Relaxed point defects in Mg3HgTe4 (P-43m)

Each is one defect in a periodic cell, named by the atoms that it adds and removes. Nearby atoms may have rearranged, and its site needn't be the most stable one. Unless it was free, the lattice is the bulk crystal's, which may come from another functional.

Ag in place of one Mg atom (AgHg6Mg17Te24, charge +2, atomic moments summing to 0.6 μB), loosely relaxed in r2SCAN+rVV10:
48
Lattice="6.459 -6.459 6.459 6.459 -6.459 -6.459 6.459 12.9179 0" pbc="T T T"
Te 8.132 1.531 -4.697
Te 11.193 4.787 -4.748
Te 8.349 -4.29 -4.292
Mg 9.913 -0.103 -3.366
Mg 9.604 6.541 -3.296
Ag 5.978 -3.069 -3.2
Mg 12.874 3.19 -3.213
Mg 9.763 -6.423 -3.04
Te 8.444 -2.281 -2.208
Te 11.203 -11.163 -1.688
Te 4.78 1.644 -1.655
Te 8.128 4.813 -1.727
Te 14.447 4.886 -1.682
Te 11.568 -4.975 -1.554
Te 14.654 -1.637 -1.58
Te 11.26 1.575 -1.635
Te 11.085 8.15 -1.592
Hg 6.607 6.575 -0.164
Mg 15.958 3.235 -0.06
Mg 9.699 3.251 -0.076
Hg 12.818 6.511 -0.053
Mg 9.862 -3.47 -0.024
Hg 12.908 -0.065 -0.028
Mg 16.106 -3.328 0.065
Mg 3.137 -3.124 0.056
Mg 3.428 3.362 0.082
Hg 13.076 -6.661 0.179
Hg 6.128 0.384 0.387
Te 11.013 -8.03 1.567
Te 8.024 -4.775 1.569
Te 11.259 -1.712 1.588
Te 8.239 1.609 1.643
Te 14.449 1.661 1.607
Te 5.168 4.843 1.582
Te 11.218 4.865 1.605
Te 8.077 8.156 1.641
Te 4.771 -1.614 1.717
Mg 9.544 -6.372 3.233
Mg 6.514 -3.186 3.244
Mg 12.921 -3.239 3.21
Mg 12.864 3.27 3.197
Mg 9.64 6.497 3.197
Mg 9.751 -0.089 3.259
Mg 6.628 3.204 3.288
Te 11.259 1.661 4.802
Te 14.492 4.876 4.829
Te 8.182 -1.713 4.878
Hg 12.4 6.152 6.132

Na in place of one Hg atom (Hg5Mg18NaTe24, charge +1), relaxed in r2SCAN+rVV10:
48
Lattice="6.459 -6.459 6.459 6.459 -6.459 -6.459 6.459 12.9179 0" pbc="T T T"
Te 11.218 -1.684 -4.819
Te 8.153 1.685 -4.821
Te 7.435 -5.47 -4.545
Te 11.912 5.446 -4.512
Mg 9.688 0.004 -3.225
Mg 9.597 -6.581 -3.037
Mg 6.325 -3.318 -3.032
Mg 13.06 3.305 -3.019
Mg 9.765 6.598 -3.022
Te 1.871 -1.859 -1.865
Te 8.126 -1.692 -1.675
Te 14.502 -1.602 -1.748
Te 4.885 1.6 -1.738
Te 11.256 1.685 -1.666
Te 11.229 -4.809 -1.644
Te 8.149 4.804 -1.644
Te 8.161 -8.148 -1.309
Te 4.772 -4.771 -1.304
Mg 15.888 -3.485 -0.38
Mg 3.493 3.489 -0.388
Hg 6.513 -0.022 -0.052
Hg 12.872 0 -0.054
Hg 12.919 -6.402 -0.017
Mg 9.664 -3.249 0.036
Mg 9.719 3.25 0.038
Hg 6.458 6.389 -0.016
Hg 12.922 6.452 0.143
Mg 9.796 -9.776 0.169
Mg 9.592 9.778 0.167
Te 11.449 -8.123 1.649
Te 11.283 -1.638 1.606
Te 4.77 -1.466 1.632
Te 14.607 1.466 1.623
Te 8.089 1.644 1.599
Te 7.924 8.13 1.638
Te 8.11 -4.783 1.725
Te 11.268 4.787 1.733
Mg 9.748 -6.517 3.133
Mg 6.368 -3.148 3.138
Mg 9.688 0.009 3.149
Mg 13.016 3.146 3.135
Mg 9.626 6.535 3.126
Mg 12.948 -3.173 3.189
Mg 6.425 3.173 3.188
Te 11.059 8.316 4.599
Te 8.044 -1.582 4.746
Te 11.339 1.587 4.752
Na 12.864 6.396 5.656

Na in place of one Hg atom (Hg5Mg18NaTe24, charge +3, atomic moments summing to 1.2 μB), relaxed in r2SCAN+rVV10:
48
Lattice="6.459 -6.459 6.459 6.459 -6.459 -6.459 6.459 12.9179 0" pbc="T T T"
Te 7.435 -5.488 -4.805
Te 11.254 -1.666 -4.772
Te 8.133 1.674 -4.778
Te 11.891 5.45 -4.769
Mg 12.865 -3.287 -3.206
Mg 9.684 0 -3.202
Mg 6.511 3.28 -3.209
Mg 9.559 -6.505 -3.129
Mg 6.417 -3.358 -3.148
Mg 12.941 3.338 -3.119
Mg 9.797 6.528 -3.115
Te 10.867 -10.852 -1.979
Te 2.066 -2.055 -1.952
Te 8.141 -1.742 -1.676
Te 14.469 -1.598 -1.652
Te 4.916 1.583 -1.65
Te 11.229 1.717 -1.654
Te 11.169 -4.809 -1.624
Te 8.211 4.802 -1.622
Te 4.825 -4.803 -1.418
Te 14.519 4.841 -1.434
Mg 15.884 -3.479 -0.31
Mg 3.527 3.493 -0.322
Hg 6.641 -0.02 -0.054
Hg 12.883 -6.313 0.01
Hg 12.749 -0.004 -0.041
Hg 6.503 6.31 0.007
Mg 9.669 -3.236 0.095
Mg 9.713 3.235 0.106
Mg 3.276 -3.235 0.246
Mg 16.089 3.269 0.201
Hg 12.908 6.46 0.205
Te 11.436 -8.145 1.623
Te 14.585 1.461 1.615
Te 7.938 8.149 1.646
Te 11.271 -1.643 1.695
Te 4.816 -1.46 1.657
Te 8.102 1.638 1.694
Te 8.097 -4.815 1.788
Te 11.287 4.814 1.809
Mg 9.851 -6.47 3.15
Mg 6.48 -3.059 3.177
Mg 12.947 3.05 3.16
Mg 9.523 6.464 3.157
Mg 9.696 0.006 3.253
Te 8.048 -1.567 4.871
Te 11.357 1.58 4.864
Na 12.846 6.387 5.268

Na in place of one Hg atom (Hg5Mg18NaTe24, charge +2, atomic moments summing to 0.6 μB), relaxed in r2SCAN+rVV10:
48
Lattice="6.459 -6.459 6.459 6.459 -6.459 -6.459 6.459 12.9179 0" pbc="T T T"
Te 11.247 -1.662 -4.79
Te 8.135 1.666 -4.799
Te 7.436 -5.484 -4.72
Te 11.897 5.441 -4.683
Mg 9.686 0.002 -3.205
Mg 9.58 -6.548 -3.119
Mg 6.384 -3.338 -3.12
Mg 12.989 3.316 -3.097
Mg 9.778 6.559 -3.101
Te 10.932 -10.932 -1.854
Te 2.014 -1.997 -1.869
Te 8.137 -1.73 -1.677
Te 14.484 -1.617 -1.696
Te 4.906 1.614 -1.69
Te 11.239 1.715 -1.657
Te 11.184 -4.816 -1.646
Te 8.194 4.807 -1.64
Te 4.813 -4.799 -1.381
Te 14.563 4.806 -1.389
Mg 3.523 3.515 -0.351
Mg 15.884 -3.49 -0.332
Hg 6.588 -0.013 -0.068
Hg 12.801 -0.009 -0.065
Hg 12.901 -6.362 -0.031
Hg 6.479 6.354 -0.028
Mg 9.652 -3.266 0.076
Mg 9.735 3.271 0.087
Mg 9.699 -9.696 0.245
Hg 6.463 -6.464 0.206
Mg 3.23 -3.214 0.259
Te 11.445 -8.103 1.647
Te 11.273 -1.652 1.633
Te 4.817 -1.445 1.623
Te 14.566 1.454 1.614
Te 8.103 1.654 1.627
Te 7.923 8.117 1.639
Te 8.087 -4.805 1.802
Te 11.286 4.822 1.819
Mg 9.81 -6.497 3.182
Mg 12.966 -3.168 3.211
Mg 6.381 -3.093 3.185
Mg 9.688 0.007 3.173
Mg 12.998 3.091 3.178
Mg 6.415 3.162 3.214
Mg 9.559 6.528 3.184
Te 8.056 -1.575 4.792
Te 11.329 1.579 4.796
Na 12.853 6.377 5.396

Na in place of one Hg atom (Hg11Mg36NaTe48, charge -1), relaxed in r2SCAN+rVV10:
96
Lattice="6.459 12.9179 6.459 6.459 6.459 -12.9179 -6.459 12.9179 -6.459" pbc="T T T"
Na 0.013 19.385 -19.353
Te 1.702 21.087 -17.658
Mg 3.226 19.404 -16.143
Mg 3.234 25.83 -16.139
Te 4.814 14.558 -14.558
Te 1.643 17.73 -14.555
Te 4.808 27.489 -14.564
Te 4.827 21.025 -14.545
Mg 3.228 16.147 -12.913
Hg -0.001 19.383 -12.937
Mg 3.231 22.613 -12.914
Te 4.815 11.269 -11.274
Te 1.647 14.558 -11.269
Te 8.1 14.552 -11.274
Te -1.636 17.74 -11.28
Te 4.827 17.73 -11.276
Te 1.643 21.016 -11.274
Te 8.095 21.018 -11.28
Te 4.824 24.201 -11.278
Mg 6.486 9.694 -9.678
Mg 3.23 12.908 -9.689
Mg -0.005 16.141 -9.689
Mg 6.464 16.144 -9.679
Mg 3.236 19.371 -9.691
Mg 6.463 22.61 -9.688
Mg 3.232 25.832 -9.68
Mg 6.426 29.064 -9.683
Te 4.805 8.106 -8.103
Te 1.636 11.279 -8.092
Te 8.094 11.301 -8.071
Te -1.657 14.566 -8.105
Te 4.808 14.56 -8.099
Te 1.644 17.729 -8.108
Te 8.105 17.728 -8.095
Te 4.82 21.015 -8.103
Te 1.638 24.192 -8.093
Te 8.092 24.206 -8.101
Te 4.81 27.465 -8.08
Mg 3.222 9.683 -6.453
Hg -0.023 12.924 -6.461
Mg 3.227 16.149 -6.453
Hg 0.013 19.385 -6.466
Hg 6.483 19.383 -6.457
Mg 3.239 22.608 -6.456
Mg 9.696 22.597 -6.493
Hg 6.461 25.834 -6.463
Hg 6.452 12.929 -6.44
Mg -3.233 16.148 -6.418
Mg 9.69 16.147 -6.415
Te 1.64 8.099 -4.807
Te -1.649 11.276 -4.817
Te 4.807 11.272 -4.811
Te 8.082 14.547 -4.795
Te 1.639 14.557 -4.814
Te 4.823 17.737 -4.821
Te 11.223 17.677 -4.756
Te -1.617 17.759 -4.821
Te 1.654 21.005 -4.832
Te 8.117 21.018 -4.809
Te 4.839 24.19 -4.829
Mg 3.223 6.448 -3.226
Mg -0.01 9.69 -3.233
Mg 6.46 9.689 -3.228
Mg 3.221 12.912 -3.221
Mg -0.002 16.154 -3.225
Mg 6.455 16.151 -3.216
Mg 9.691 19.335 -3.226
Mg 3.234 19.374 -3.228
Mg 0.033 22.608 -3.229
Mg 6.465 22.601 -3.234
Mg 3.225 25.795 -3.227
Te 4.829 21.013 -1.651
Te 1.687 24.144 -1.695
Te 1.642 4.807 -1.641
Te 4.812 8.1 -1.65
Te 1.634 11.268 -1.635
Te 4.809 14.556 -1.637
Te 1.638 17.741 -1.635
Te 8.083 17.733 -1.617
Hg -0.002 6.443 -0.001
Mg 3.23 9.685 0.004
Hg 0.003 12.932 0.003
Hg 6.46 12.923 0.019
Mg 9.683 16.144 0.006
Mg 3.227 16.152 0.008
Hg 0.001 19.409 0.001
Hg 6.449 19.383 -0.003
Mg 3.221 22.614 -0.037
Te 4.817 11.27 1.64
Te 4.815 17.75 1.632
Te 8.105 14.559 1.653
Te 1.649 21.03 1.65
Mg 3.239 12.941 3.239
Mg 6.425 16.141 3.233
Mg 3.225 19.373 3.226
Te 4.77 14.606 4.767

Bi in place of one Te atom (BiHg6Mg18Te23, charge +1), loosely relaxed in r2SCAN+rVV10:
48
Lattice="6.459 -6.459 6.459 6.459 -6.459 -6.459 6.459 12.9179 0" pbc="T T T"
Te 8.193 1.582 -4.732
Te 11.251 4.792 -4.738
Bi 8.189 -4.402 -4.429
Mg 5.879 -3.27 -3.293
Mg 9.813 -0.152 -3.311
Mg 12.896 3.162 -3.182
Mg 9.631 6.469 -3.213
Mg 9.704 -6.388 -3.062
Te 8.257 -2.212 -2.214
Te 11.257 -11.154 -1.662
Te 4.786 1.687 -1.67
Te 8.121 4.757 -1.684
Te 11.516 -4.886 -1.612
Te 14.676 -1.641 -1.604
Te 11.266 1.541 -1.632
Te 14.503 4.809 -1.648
Te 11.108 8.039 -1.496
Mg 9.769 -3.35 -0.134
Hg 6.596 6.517 -0.101
Mg 16.175 -3.302 0.038
Hg 12.955 -0.061 -0.021
Mg 9.743 3.227 -0.046
Mg 16.062 3.273 0.02
Hg 12.921 6.419 0.019
Hg 13.1 -6.496 0.052
Mg 3.33 3.364 0.062
Mg 9.619 9.746 0.066
Hg 6.102 0.366 0.355
Te 11.121 -7.928 1.555
Te 8.051 -4.735 1.564
Te 11.275 -1.716 1.559
Te 8.214 1.608 1.625
Te 14.545 1.626 1.633
Te 5.089 4.849 1.582
Te 4.753 -1.612 1.719
Te 11.274 4.811 1.66
Te 8.097 8.127 1.671
Mg 9.587 -6.337 3.197
Mg 6.519 -3.156 3.219
Mg 12.94 -3.25 3.178
Mg 9.786 -0.059 3.21
Mg 6.603 3.233 3.247
Mg 12.94 3.231 3.219
Mg 9.706 6.493 3.215
Te 8.1 -8.033 4.827
Te 8.183 -1.641 4.802
Te 11.316 1.639 4.802
Hg 12.505 6.195 6.178

Bi in place of one Te atom (BiHg6Mg18Te23, charge +3), loosely relaxed in r2SCAN+rVV10:
48
Lattice="6.459 -6.459 6.459 6.459 -6.459 -6.459 6.459 12.9179 0" pbc="T T T"
Te 8.339 1.557 -4.761
Te 11.273 4.845 -4.784
Te 11.136 -2.086 -4.734
Bi 8.583 -3.642 -4.249
Mg 9.655 6.514 -3.263
Mg 9.814 -0.091 -3.176
Mg 12.871 3.242 -3.186
Mg 9.701 -6.184 -3.066
Mg 13.041 -3.416 -3.083
Mg 5.717 -2.633 -2.606
Te 4.979 1.416 -1.846
Te 8.09 -8.024 -1.721
Te 8.248 -1.971 -1.743
Te 17.654 1.71 -1.703
Te 8.121 4.749 -1.693
Te 14.583 -1.663 -1.624
Te 11.338 1.557 -1.609
Te 8.127 11.227 -1.644
Te 11.186 8.037 -1.51
Te 11.531 -4.983 -1.419
Mg 3.905 3.681 -0.823
Hg 6.757 6.76 -0.389
Mg 9.777 3.232 -0.066
Mg 16.184 -3.214 0.009
Hg 12.96 -0.073 0.049
Mg 16.027 3.236 -0.044
Hg 12.963 6.37 0.032
Mg 9.859 -3.421 0.09
Mg 9.581 9.621 0.12
Hg 13.133 -6.579 0.282
Hg 6.137 0.255 0.423
Te 11.153 -8.081 1.589
Te 7.991 -4.753 1.615
Te 8.184 1.645 1.579
Te 14.528 1.644 1.624
Te 11.265 4.809 1.638
Te 11.318 -1.704 1.692
Te 4.622 -1.589 1.747
Te 7.986 8.039 1.714
Mg 9.511 -6.435 3.116
Mg 13.056 -3.326 3.098
Mg 6.412 -3.172 3.207
Mg 9.657 -0.057 3.158
Mg 12.896 3.212 3.187
Mg 9.665 6.414 3.206
Te 8.081 -1.643 4.793
Te 11.203 1.632 4.757
Hg 12.516 6.125 6.027

Bi in place of one Te atom (BiHg6Mg18Te23, charge +2, atomic moments summing to 0.6 μB), loosely relaxed in r2SCAN+rVV10:
48
Lattice="6.459 -6.459 6.459 6.459 -6.459 -6.459 6.459 12.9179 0" pbc="T T T"
Te 8.203 1.612 -4.673
Te 11.253 4.795 -4.749
Bi 8.523 -4.19 -4.254
Mg 9.883 -0.071 -3.293
Mg 6.463 3.216 -3.226
Mg 12.911 3.172 -3.214
Mg 9.643 6.498 -3.248
Mg 5.904 -2.994 -3.069
Mg 9.782 -6.465 -2.912
Te 8.324 -2.097 -2.071
Te 8.13 4.795 -1.7
Te 11.261 -11.188 -1.644
Te 11.552 -4.859 -1.561
Te 14.667 -1.645 -1.606
Te 11.322 1.569 -1.613
Te 4.745 1.665 -1.645
Te 14.491 4.794 -1.62
Te 11.209 8.026 -1.551
Mg 9.75 3.256 -0.087
Mg 3.332 3.546 -0.148
Hg 6.585 6.504 -0.114
Mg 9.824 -3.369 -0.026
Mg 16.155 -3.29 0.048
Hg 12.974 -0.079 -0.007
Mg 16.059 3.227 0.023
Mg 9.615 9.672 0.01
Hg 13.136 -6.46 0.144
Hg 12.921 6.382 0.08
Hg 6.078 0.37 0.415
Te 11.144 -7.947 1.538
Te 8.041 -4.745 1.581
Te 11.297 -1.695 1.605
Te 8.218 1.633 1.578
Te 14.521 1.63 1.638
Te 5.053 4.811 1.594
Te 4.678 -1.624 1.697
Te 11.238 4.807 1.671
Te 8.087 8.101 1.652
Mg 9.571 -6.362 3.189
Mg 6.452 -3.18 3.193
Mg 9.771 -0.018 3.184
Mg 6.633 3.216 3.246
Mg 12.891 3.202 3.213
Mg 9.689 6.499 3.226
Te 8.07 -1.557 4.723
Te 8.107 -8.097 4.781
Te 11.28 1.628 4.829
Hg 12.499 6.091 6.102

Bi in place of one Te atom (BiHg12Mg36Te47, charge -1), relaxed in r2SCAN+rVV10:
96
Lattice="6.459 12.9179 6.459 6.459 6.459 -12.9179 -6.459 12.9179 -6.459" pbc="T T T"
Bi 1.84 21.207 -17.523
Mg 3.211 25.795 -16.158
Mg 3.242 19.278 -16.119
Te 4.799 14.537 -14.567
Te 4.789 27.461 -14.581
Te 1.613 17.667 -14.532
Te 4.821 20.987 -14.546
Hg -0.016 19.372 -12.956
Hg 6.443 12.878 -12.922
Mg 3.223 16.115 -12.908
Hg 6.471 19.401 -12.901
Mg 3.214 22.589 -12.936
Hg 6.448 25.85 -12.927
Te 4.761 11.281 -11.292
Te 1.63 14.538 -11.282
Te 8.086 14.535 -11.282
Te -1.651 17.723 -11.295
Te 4.82 17.718 -11.286
Te 1.628 21 -11.285
Te 4.813 24.178 -11.292
Te 8.092 27.473 -11.276
Te 8.12 21.004 -11.248
Mg 6.376 9.7 -9.657
Mg 3.2 12.903 -9.688
Mg -0.002 16.138 -9.714
Mg 6.445 16.124 -9.69
Mg 3.223 19.355 -9.703
Mg 9.704 19.355 -9.667
Mg 6.451 22.593 -9.694
Mg 3.222 25.814 -9.698
Mg 9.671 25.815 -9.7
Mg 6.408 29.073 -9.722
Te -1.639 14.539 -8.164
Te 4.743 8.08 -8.083
Te 1.612 11.266 -8.101
Te 8.063 11.289 -8.07
Te 4.792 14.547 -8.101
Te 1.628 17.73 -8.109
Te 8.083 17.708 -8.102
Te 4.806 21 -8.11
Te 11.281 20.956 -8.09
Te 1.623 24.183 -8.108
Te 8.089 24.175 -8.104
Te 4.799 27.459 -8.111
Hg -0.052 12.913 -6.465
Mg 3.207 16.135 -6.462
Mg -3.218 16.159 -6.532
Hg 6.469 19.374 -6.46
Mg 3.227 22.601 -6.469
Mg 9.704 22.56 -6.498
Hg 6.447 25.821 -6.477
Mg 3.193 9.684 -6.45
Hg 6.467 12.941 -6.437
Mg 9.7 16.15 -6.445
Hg 0.013 19.396 -6.448
Hg -6.211 13.169 -6.217
Te -1.624 17.749 -4.85
Te 11.291 17.742 -4.872
Te 1.623 8.082 -4.822
Te -1.631 11.212 -4.837
Te 4.802 11.274 -4.823
Te 1.622 14.539 -4.822
Te 8.101 14.572 -4.795
Te 4.806 17.726 -4.831
Te 1.655 21.029 -4.813
Te 8.106 21.003 -4.815
Te 4.815 24.181 -4.83
Mg 3.218 6.446 -3.253
Mg 9.702 19.315 -3.262
Mg -0.007 9.657 -3.23
Mg 6.445 9.678 -3.243
Mg 3.207 12.896 -3.23
Mg -0.032 16.13 -3.241
Mg 6.441 16.143 -3.226
Mg 3.212 19.356 -3.234
Mg -0.002 22.606 -3.22
Mg 6.447 22.584 -3.24
Mg 3.189 25.774 -3.214
Te 1.613 4.825 -1.692
Te 4.807 8.088 -1.66
Te 4.796 21.003 -1.655
Te 1.622 11.258 -1.637
Te 4.798 14.543 -1.648
Te 1.618 17.718 -1.645
Te 8.083 17.722 -1.64
Te 1.578 24.196 -1.628
Mg 3.215 9.664 -0.009
Hg 6.451 12.915 0.009
Mg 3.213 16.134 -0.001
Mg 9.67 16.126 -0.004
Hg 6.435 19.366 -0.013
Mg 3.186 22.615 -0.042
Te 4.805 11.251 1.622
Te 4.805 17.72 1.631
Te 8.092 14.544 1.651
Mg 6.408 16.103 3.246

Bi in place of one Te atom (BiHg12Mg36Te47, atomic moments summing to 0.6 μB), relaxed in r2SCAN+rVV10:
96
Lattice="6.459 12.9179 6.459 6.459 6.459 -12.9179 -6.459 12.9179 -6.459" pbc="T T T"
Bi 1.692 21.057 -17.416
Mg 3.211 25.803 -16.14
Te 1.658 17.786 -14.613
Mg 3.235 16.161 -12.973
Hg 0.026 19.394 -12.917
Mg 3.227 22.6 -12.914
Te 4.759 11.309 -11.32
Te 1.653 14.578 -11.318
Te -1.612 17.714 -11.294
Te 4.825 17.713 -11.297
Te 1.661 21.005 -11.258
Te 4.829 24.193 -11.289
Mg 3.205 12.931 -9.71
Mg 0.021 16.132 -9.706
Mg 6.451 16.126 -9.693
Mg 3.242 19.334 -9.69
Mg 0.004 22.595 -9.683
Mg 6.454 22.601 -9.693
Mg 3.251 25.824 -9.685
Mg 6.46 29.107 -9.739
Mg 6.328 9.838 -9.591
Te 4.791 8.073 -8.085
Te 1.686 11.241 -8.11
Te -1.593 14.472 -8.143
Te 4.808 14.545 -8.106
Te 1.634 17.719 -8.09
Te 8.088 17.707 -8.1
Te 4.817 20.997 -8.116
Te 1.643 24.191 -8.102
Te 8.09 24.19 -8.109
Te 4.835 27.504 -8.131
Te 8.08 11.319 -8.031
Hg -0.001 6.478 -6.476
Hg 0.086 12.893 -6.461
Mg -3.091 16.123 -6.546
Mg 3.246 16.143 -6.46
Mg 9.731 16.171 -6.458
Hg 6.478 19.386 -6.464
Mg 3.233 22.587 -6.478
Mg 9.685 22.577 -6.498
Hg 6.455 25.853 -6.487
Mg 3.237 29.057 -6.47
Mg 3.236 9.659 -6.419
Hg 6.478 12.998 -6.394
Hg -6.278 13.217 -6.383
Hg 0.019 19.395 -6.449
Te -1.54 11.179 -4.883
Te 11.346 17.793 -4.899
Te 4.848 24.17 -4.855
Te 1.682 8.034 -4.789
Te 4.835 11.273 -4.815
Te 1.673 14.549 -4.805
Te 8.143 14.601 -4.783
Te -1.638 17.696 -4.801
Te 4.832 17.733 -4.827
Te 1.655 21.01 -4.805
Te 8.126 21.001 -4.82
Mg 9.718 19.323 -3.263
Mg 3.242 6.37 -3.206
Mg 0.047 9.628 -3.227
Mg -2.961 12.822 -3.206
Mg 3.243 12.885 -3.214
Mg 0.041 16.137 -3.207
Mg 6.46 16.157 -3.214
Mg 3.25 19.358 -3.23
Mg 0.011 22.61 -3.218
Mg 6.482 22.595 -3.245
Mg 3.219 25.75 -3.248
Te -1.635 8.078 -1.657
Te 4.812 8.062 -1.653
Te -1.649 21.006 -1.663
Te 4.824 21.024 -1.659
Te 1.631 4.745 -1.597
Te 1.642 11.258 -1.634
Te -1.567 14.563 -1.581
Te 4.819 14.55 -1.643
Te 1.658 17.745 -1.627
Te 8.106 17.74 -1.635
Te 1.599 24.211 -1.629
Hg 0.015 6.464 0.013
Mg 3.244 9.67 -0.016
Hg 6.471 12.929 0.008
Mg 3.246 16.147 0.004
Hg 0.004 19.408 0.001
Mg 3.202 22.611 -0.043
Hg 0.068 12.921 0.065
Te 1.658 8.094 1.643
Te 4.834 11.253 1.617
Te 8.133 14.545 1.645
Te 4.843 17.736 1.629
Te 1.662 21.019 1.644
Te 1.687 14.563 1.679
Mg 3.239 12.858 3.23
Mg 6.45 16.112 3.216
Mg 3.234 19.351 3.22
Te 4.8 14.534 4.777

Ge in place of one Te atom (GeHg6Mg18Te23), relaxed in r2SCAN+rVV10:
48
Lattice="6.459 -6.459 6.459 6.459 -6.459 -6.459 6.459 12.9179 0" pbc="T T T"
Hg 6.626 -5.63 -5.642
Te 11.319 4.926 -4.883
Te 8.194 1.614 -4.773
Ge 8.783 -4.497 -4.473
Mg 6.014 -3.63 -3.614
Mg 9.743 -0.233 -3.394
Mg 12.76 3.195 -3.279
Mg 9.608 6.382 -3.292
Mg 9.643 -6.538 -3.07
Te 8.271 -2.506 -2.496
Te 11.177 1.502 -1.69
Te 4.782 1.627 -1.724
Te 8.036 4.779 -1.701
Te 11.482 -4.978 -1.634
Te 14.559 -1.595 -1.578
Te 14.37 4.778 -1.634
Te 11.089 8.039 -1.61
Te 11.315 -11.287 -1.525
Te 1.424 -1.317 -1.379
Mg 9.692 -3.454 -0.2
Mg 9.687 3.234 -0.097
Mg 16.028 3.214 -0.083
Mg 9.553 9.817 -0.103
Mg 16.2 -3.195 0.004
Mg 3.28 3.334 -0.038
Hg 12.823 6.474 0.039
Hg 6.625 6.613 -0.044
Hg 13.047 -6.53 0.121
Hg 12.898 0.06 0.062
Hg 6.026 0.386 0.42
Te 11.181 -1.737 1.495
Te 5.071 4.828 1.505
Te 11.125 -8.078 1.563
Te 8.068 -4.816 1.604
Te 8.175 1.646 1.64
Te 4.751 -1.707 1.68
Te 14.487 1.72 1.715
Te 11.203 4.803 1.656
Te 8.162 8.184 1.692
Mg 12.887 -3.248 3.133
Mg 9.754 -0.058 3.201
Mg 9.55 -6.531 3.274
Mg 6.436 -3.275 3.273
Mg 6.53 3.244 3.269
Mg 9.717 6.496 3.301
Mg 12.93 3.409 3.366
Te 8.113 -1.64 4.772
Te 11.292 1.648 4.794

Ge in place of one Te atom (GeHg6Mg18Te23, charge +2), loosely relaxed in r2SCAN+rVV10:
48
Lattice="6.459 -6.459 6.459 6.459 -6.459 -6.459 6.459 12.9179 0" pbc="T T T"
Ge 5.808 -5.332 -5.357
Te 11.248 5.054 -4.86
Te 8.219 1.766 -4.772
Te 11.28 -1.612 -4.748
Mg 12.838 3.326 -3.292
Mg 9.661 0.014 -3.188
Mg 6.007 -3.125 -3.149
Mg 9.538 6.453 -3.142
Mg 10.105 -6.821 -2.847
Te 2.029 -1.923 -1.919
Te 8.043 -1.783 -1.787
Te 11.263 1.702 -1.671
Te 14.449 4.895 -1.669
Te 11.318 -4.751 -1.616
Te 14.485 -1.632 -1.649
Te 4.908 1.53 -1.616
Te 8.01 4.809 -1.566
Te 11.307 7.913 -1.55
Te 17.715 1.634 -1.446
Mg 3.639 3.564 -0.346
Mg 16.164 -3.101 -0.056
Hg 1.176 -0.093 -0.113
Hg 13.135 -6.252 0
Mg 9.656 -3.197 0
Hg 6.672 -0.073 0.01
Hg 12.885 0.051 -0.03
Mg 9.711 3.276 -0.002
Mg 15.98 3.296 -0.011
Hg 6.499 6.519 0.096
Mg 9.788 9.544 0.062
Hg 6.525 -6.483 0.223
Te 11.331 -7.998 1.393
Te 4.913 -1.7 1.625
Te 11.274 -1.627 1.615
Te 8.167 1.636 1.632
Te 14.509 1.643 1.645
Te 8.14 -4.775 1.713
Te 11.244 4.841 1.726
Te 8.11 8.155 1.738
Mg 9.836 -6.437 3.096
Mg 12.897 -3.218 3.219
Mg 9.755 0.029 3.23
Mg 6.494 3.203 3.176
Mg 12.861 3.193 3.246
Mg 6.468 -3.29 3.333
Mg 9.652 6.457 3.325
Te 8.107 -1.604 4.806
Te 11.287 1.651 4.904

Ge in place of one Te atom (GeHg6Mg18Te23, charge +4), loosely relaxed in r2SCAN+rVV10:
48
Lattice="6.459 -6.459 6.459 6.459 -6.459 -6.459 6.459 12.9179 0" pbc="T T T"
Te 11.218 -1.737 -4.751
Te 11.22 4.797 -4.792
Ge 9.436 -3.577 -3.57
Mg 9.7 0.135 -3.268
Mg 12.868 3.202 -3.264
Mg 9.589 6.439 -3.278
Mg 5.902 -2.867 -2.854
Mg 10.083 -6.94 -2.832
Te 8.203 -1.76 -1.818
Te 4.804 1.505 -1.758
Te 11.284 -4.715 -1.74
Te 11.29 1.621 -1.65
Te 17.66 1.696 -1.679
Te 8.06 4.718 -1.699
Te 14.563 -1.608 -1.618
Te 14.439 4.808 -1.649
Te 11.168 7.997 -1.608
Mg 3.612 3.613 -0.531
Hg 6.698 6.682 -0.339
Mg 9.754 3.266 -0.081
Mg 16.131 -3.203 -0.024
Hg 12.872 -0.039 -0.015
Mg 15.93 3.111 -0.034
Mg 9.541 9.559 0.011
Mg 9.683 -3.25 0.07
Hg 12.822 6.398 0.053
Hg 13.138 -6.729 0.336
Hg 6.177 0.295 0.328
Te 11.086 -8.12 1.533
Te 8.048 -4.848 1.548
Te 4.801 -1.76 1.544
Te 14.548 -4.78 1.603
Te 11.239 -1.659 1.636
Te 8.186 1.646 1.552
Te 14.444 1.578 1.654
Te 11.23 4.789 1.669
Te 8.005 8.026 1.677
Mg 9.511 -6.48 3.157
Mg 6.453 -3.339 3.152
Mg 12.866 -3.262 3.16
Mg 9.652 -0.027 3.172
Mg 6.672 3.246 3.187
Mg 12.846 3.172 3.216
Mg 9.662 6.442 3.211
Te 7.97 -1.62 4.727
Te 11.168 1.604 4.807
Te 14.532 4.75 4.8
Hg 12.473 6.078 6.051
